Relaxed crystal structures

HgGa4Sb4Te (R3m), relaxed in r2SCANh:
{"group": "R3m", "cell": {"a": 4.364, "c": 54.142}, "sites": [["Hg", "3a", 0, 0, 0], ["Ga", "3a", 0, 0, 0.1959], ["Ga", "3a", 0, 0, 0.3993], ["Ga", "3a", 0, 0, 0.594], ["Ga", "3a", 0, 0, 0.7976], ["Sb", "3a", 0, 0, 0.0502], ["Sb", "3a", 0, 0, 0.245], ["Sb", "3a", 0, 0, 0.4483], ["Sb", "3a", 0, 0, 0.8466], ["Te", "3a", 0, 0, 0.6425]]}

AuSb4Te7 (P-3m1), relaxed in r2SCAN+rVV10:
{"group": "P-3m1", "cell": {"a": 4.256, "c": 23.695}, "sites": [["Au", "1a", 0, 0, 0], ["Sb", "2d", "1/3", "2/3", 0.1459], ["Sb", "2d", "1/3", "2/3", 0.416], ["Te", "1b", 0, 0, 0.5], ["Te", "2c", 0, 0, 0.2182], ["Te", "2d", "1/3", "2/3", 0.6563], ["Te", "2d", "1/3", "2/3", 0.935]]}

TbSbTe (P4/nmm), relaxed in r2SCAN+rVV10:
{"group": "P4/nmm", "origin": 2, "cell": {"a": 4.247, "c": 9.276}, "sites": [["Tb", "2c", 0.25, 0.25, 0.2761], ["Sb", "2a", 0.75, 0.25, 0], ["Te", "2c", 0.25, 0.25, 0.6233]]}

Tb4Sb3Te (Pm-3m), relaxed in r2SCAN+rVV10:
{"group": "Pm-3m", "cell": {"a": 6.171}, "sites": [["Te", "1a", 0, 0, 0], ["Sb", "3c", 0, 0.5, 0.5], ["Tb", "1b", 0.5, 0.5, 0.5], ["Tb", "3d", 0.5, 0, 0]]}
